Relaxed surfaces of PdAs3 (Im-3)

Miller indices refer to the conventional cell with roughly a = 8.8 Å. A slab's termination, or an adsorbate's site, needn't be the most stable one. Unless it was free, the lattice is the bulk crystal's, which may come from another functional.

A (110) slab (24 As and 8 Pd atoms), relaxed in RPBE:
32
Lattice="7.6518 0 0 -2.5506 7.2142 0 0 0 26.7753" pbc="T T F"
Pd 1.394 6.901 7.576
As 3.766 6.691 8.078
As -0.288 1.674 8.246
As -0.197 5.275 8.528
As 5.468 3.317 9.189
As 3.624 1.317 9.316
As 1.468 4.389 10.222
Pd 1.273 1.813 10.316
Pd 3.85 5.432 10.304
As -1.49 6.483 10.31
As 5.07 0.252 11.119
As 6.591 2.323 11.182
As 0.029 5.418 12.083
As 2.59 2.072 12.487
As 4.059 4.163 12.487
Pd 3.846 0.03 13.375
Pd -1.254 3.636 13.401
As 1.09 3.133 14.288
As 2.572 5.214 14.288
As 5.098 1.833 14.693
As -0.007 6.989 15.594
As -1.453 4.864 15.657
As 6.609 0.756 16.465
Pd 1.285 1.805 16.46
Pd 3.838 5.441 16.472
As 3.648 2.847 16.553
As 0.034 3.856 17.46
As 1.305 6.262 17.587
As 5.039 1.573 18.247
As 1.675 0.286 18.53
As 5.053 5.781 18.698
Pd 6.042 3.615 19.199

A (110) slab with O added as an adsorbate (24 As, 1 O and 8 Pd atoms), relaxed in RPBE with the first 22 atoms held:
33
Lattice="7.6518 0 0 -2.5506 7.2142 0 0 0 26.7753" pbc="T T F"
Pd 1.394 6.901 6.326
As 3.766 6.691 6.828
As -0.288 1.674 6.996
As -0.197 5.275 7.278
As 5.468 3.317 7.939
As 3.624 1.317 8.066
As 1.468 4.389 8.972
Pd 1.273 1.813 9.066
Pd 3.85 5.432 9.054
As -1.49 6.483 9.06
As 5.07 0.252 9.869
As 6.591 2.323 9.932
As 0.029 5.418 10.833
As 2.59 2.072 11.237
As 4.059 4.163 11.237
Pd 3.846 0.03 12.125
Pd -1.254 3.636 12.151
As 1.09 3.133 13.038
As 2.572 5.214 13.038
As 5.098 1.833 13.443
As -0.007 6.989 14.344
As -1.453 4.864 14.407
As 6.627 0.687 15.156
Pd 1.262 1.817 15.22
As 3.588 2.918 15.198
Pd 3.869 5.411 15.214
As -0.172 3.737 16.259
As 1.108 6.184 16.415
Pd 5.102 3.511 17.127
As 5.289 1.05 17.239
As 1.763 0.414 17.348
As 5.003 6.01 17.599
O 6.388 0.035 18.353

A (110) slab with O added as an adsorbate (24 As, 1 O and 8 Pd atoms), relaxed in RPBE with the first 22 atoms held:
33
Lattice="7.6518 0 0 -2.5506 7.2142 0 0 0 26.7753" pbc="T T F"
Pd 1.394 6.901 6.326
As 3.766 6.691 6.828
As -0.288 1.674 6.996
As -0.197 5.275 7.278
As 5.468 3.317 7.939
As 3.624 1.317 8.066
As 1.468 4.389 8.972
Pd 1.273 1.813 9.066
Pd 3.85 5.432 9.054
As -1.49 6.483 9.06
As 5.07 0.252 9.869
As 6.591 2.323 9.932
As 0.029 5.418 10.833
As 2.59 2.072 11.237
As 4.059 4.163 11.237
Pd 3.846 0.03 12.125
Pd -1.254 3.636 12.151
As 1.09 3.133 13.038
As 2.572 5.214 13.038
As 5.098 1.833 13.443
As -0.007 6.989 14.344
As -1.453 4.864 14.407
As 6.566 0.722 15.262
Pd 1.233 1.78 15.259
As 3.625 2.789 15.299
Pd 3.833 5.366 15.263
As 0.125 3.928 16.102
As 1.53 6.123 16.181
As 4.975 1.571 17.024
As 1.114 0.611 17.641
As 5.029 5.38 17.567
Pd 6.401 3.403 17.987
O -0.099 1.48 18.513

A (110) slab with O added as an adsorbate (24 As, 1 O and 8 Pd atoms), relaxed in RPBE with the first 22 atoms held:
33
Lattice="7.6518 0 0 -2.5506 7.2142 0 0 0 26.7753" pbc="T T F"
Pd 1.394 6.901 6.326
As 3.766 6.691 6.828
As -0.288 1.674 6.996
As -0.197 5.275 7.278
As 5.468 3.317 7.939
As 3.624 1.317 8.066
As 1.468 4.389 8.972
Pd 1.273 1.813 9.066
Pd 3.85 5.432 9.054
As -1.49 6.483 9.06
As 5.07 0.252 9.869
As 6.591 2.323 9.932
As 0.029 5.418 10.833
As 2.59 2.072 11.237
As 4.059 4.163 11.237
Pd 3.846 0.03 12.125
Pd -1.254 3.636 12.151
As 1.09 3.133 13.038
As 2.572 5.214 13.038
As 5.098 1.833 13.443
As -0.007 6.989 14.344
As -1.453 4.864 14.407
As 6.609 0.758 15.213
Pd 1.29 1.806 15.221
Pd 3.855 5.444 15.214
As 3.659 2.858 15.315
As 0.032 3.865 16.215
As 1.205 6.315 16.414
As 5.038 1.572 17.009
As 1.768 0.41 17.339
As 5.017 5.765 17.488
Pd 6.092 3.574 18.011
O 4.003 6.35 18.695

A (110) slab with OH added as an adsorbate (24 As, 1 H, 1 O and 8 Pd atoms), relaxed in RPBE with the first 22 atoms held:
34
Lattice="7.6518 0 0 -2.5506 7.2142 0 0 0 26.7753" pbc="T T F"
Pd 1.394 6.901 6.326
As 3.766 6.691 6.828
As -0.288 1.674 6.996
As -0.197 5.275 7.278
As 5.468 3.317 7.939
As 3.624 1.317 8.066
As 1.468 4.389 8.972
Pd 1.273 1.813 9.066
Pd 3.85 5.432 9.054
As -1.49 6.483 9.06
As 5.07 0.252 9.869
As 6.591 2.323 9.932
As 0.029 5.418 10.833
As 2.59 2.072 11.237
As 4.059 4.163 11.237
Pd 3.846 0.03 12.125
Pd -1.254 3.636 12.151
As 1.09 3.133 13.038
As 2.572 5.214 13.038
As 5.098 1.833 13.443
As -0.007 6.989 14.344
As -1.453 4.864 14.407
As 6.584 0.762 15.244
Pd 1.269 1.838 15.236
Pd 3.819 5.443 15.248
As 3.657 2.835 15.321
As 0.029 3.869 16.23
As 1.368 6.186 16.307
As 5.061 1.623 17.044
As 1.536 0.145 17.236
As 4.764 5.772 17.601
Pd 6.002 3.7 17.961
O 1.632 0.801 18.962
H 2.472 1.291 19.046

A (110) slab with OH added as an adsorbate (24 As, 1 H, 1 O and 8 Pd atoms), relaxed in RPBE with the first 22 atoms held:
34
Lattice="7.6518 0 0 -2.5506 7.2142 0 0 0 26.7753" pbc="T T F"
Pd 1.394 6.901 6.326
As 3.766 6.691 6.828
As -0.288 1.674 6.996
As -0.197 5.275 7.278
As 5.468 3.317 7.939
As 3.624 1.317 8.066
As 1.468 4.389 8.972
Pd 1.273 1.813 9.066
Pd 3.85 5.432 9.054
As -1.49 6.483 9.06
As 5.07 0.252 9.869
As 6.591 2.323 9.932
As 0.029 5.418 10.833
As 2.59 2.072 11.237
As 4.059 4.163 11.237
Pd 3.846 0.03 12.125
Pd -1.254 3.636 12.151
As 1.09 3.133 13.038
As 2.572 5.214 13.038
As 5.098 1.833 13.443
As -0.007 6.989 14.344
As -1.453 4.864 14.407
Pd 3.826 5.411 15.238
As 6.582 0.752 15.25
Pd 1.239 1.802 15.255
As 3.624 2.815 15.298
As 0.087 3.927 16.147
As 1.516 6.164 16.199
As 4.985 1.583 17.003
As 1.385 0.469 17.494
As 5.019 5.591 17.514
Pd 6.254 3.543 17.983
O 0.267 1.474 18.679
H -0.292 0.83 19.156

A (110) slab with OH added as an adsorbate (24 As, 1 H, 1 O and 8 Pd atoms), relaxed in RPBE with the first 22 atoms held:
34
Lattice="7.6518 0 0 -2.5506 7.2142 0 0 0 26.7753" pbc="T T F"
Pd 1.394 6.901 6.326
As 3.766 6.691 6.828
As -0.288 1.674 6.996
As -0.197 5.275 7.278
As 5.468 3.317 7.939
As 3.624 1.317 8.066
As 1.468 4.389 8.972
Pd 1.273 1.813 9.066
Pd 3.85 5.432 9.054
As -1.49 6.483 9.06
As 5.07 0.252 9.869
As 6.591 2.323 9.932
As 0.029 5.418 10.833
As 2.59 2.072 11.237
As 4.059 4.163 11.237
Pd 3.846 0.03 12.125
Pd -1.254 3.636 12.151
As 1.09 3.133 13.038
As 2.572 5.214 13.038
As 5.098 1.833 13.443
As -0.007 6.989 14.344
As -1.453 4.864 14.407
As 6.612 0.688 15.197
Pd 3.801 5.398 15.191
Pd 1.211 1.818 15.251
As 3.602 2.841 15.265
As 1.486 6.086 16.188
As -0.159 3.762 16.286
Pd 5.131 3.472 17.114
As 5.309 0.962 17.278
As 1.43 0.36 17.404
As 4.611 5.985 17.639
O 1.03 1.44 18.846
H 0.159 1.201 19.215

A (110) slab with OH added as an adsorbate (24 As, 1 H, 1 O and 8 Pd atoms), relaxed in RPBE with the first 22 atoms held:
34
Lattice="7.6518 0 0 -2.5506 7.2142 0 0 0 26.7753" pbc="T T F"
Pd 1.394 6.901 6.326
As 3.766 6.691 6.828
As -0.288 1.674 6.996
As -0.197 5.275 7.278
As 5.468 3.317 7.939
As 3.624 1.317 8.066
As 1.468 4.389 8.972
Pd 1.273 1.813 9.066
Pd 3.85 5.432 9.054
As -1.49 6.483 9.06
As 5.07 0.252 9.869
As 6.591 2.323 9.932
As 0.029 5.418 10.833
As 2.59 2.072 11.237
As 4.059 4.163 11.237
Pd 3.846 0.03 12.125
Pd -1.254 3.636 12.151
As 1.09 3.133 13.038
As 2.572 5.214 13.038
As 5.098 1.833 13.443
As -0.007 6.989 14.344
As -1.453 4.864 14.407
As 6.738 0.788 15.194
Pd 3.842 5.518 15.184
Pd 1.432 1.841 15.299
As 3.785 2.822 15.384
As 1.4 6.207 16.257
As 0.541 3.762 16.716
Pd 5.8 4.028 16.746
As 5.291 1.55 17.05
As 1.827 0.336 17.333
As 4.908 6.23 17.54
O 1.241 3.58 18.417
H 0.662 4.059 19.037

A (110) slab (24 As and 8 Pd atoms), relaxed in RPBE with the first 22 atoms held:
32
Lattice="7.6518 0 0 -2.5506 7.2142 0 0 0 26.7753" pbc="T T F"
Pd 1.394 6.901 6.326
As 3.766 6.691 6.828
As -0.288 1.674 6.996
As -0.197 5.275 7.278
As 5.468 3.317 7.939
As 3.624 1.317 8.066
As 1.468 4.389 8.972
Pd 1.273 1.813 9.066
Pd 3.85 5.432 9.054
As -1.49 6.483 9.06
As 5.07 0.252 9.869
As 6.591 2.323 9.932
As 0.029 5.418 10.833
As 2.59 2.072 11.237
As 4.059 4.163 11.237
Pd 3.846 0.03 12.125
Pd -1.254 3.636 12.151
As 1.09 3.133 13.038
As 2.572 5.214 13.038
As 5.098 1.833 13.443
As -0.007 6.989 14.344
As -1.453 4.864 14.407
As 6.651 0.654 15.111
Pd 1.254 1.809 15.208
Pd 3.858 5.373 15.173
As 3.618 2.856 15.266
As -0.121 3.76 16.258
As 1.121 6.279 16.449
Pd 5.191 3.482 17.095
As 5.472 0.987 17.243
As 1.613 0.373 17.345
As 4.812 6.029 17.536
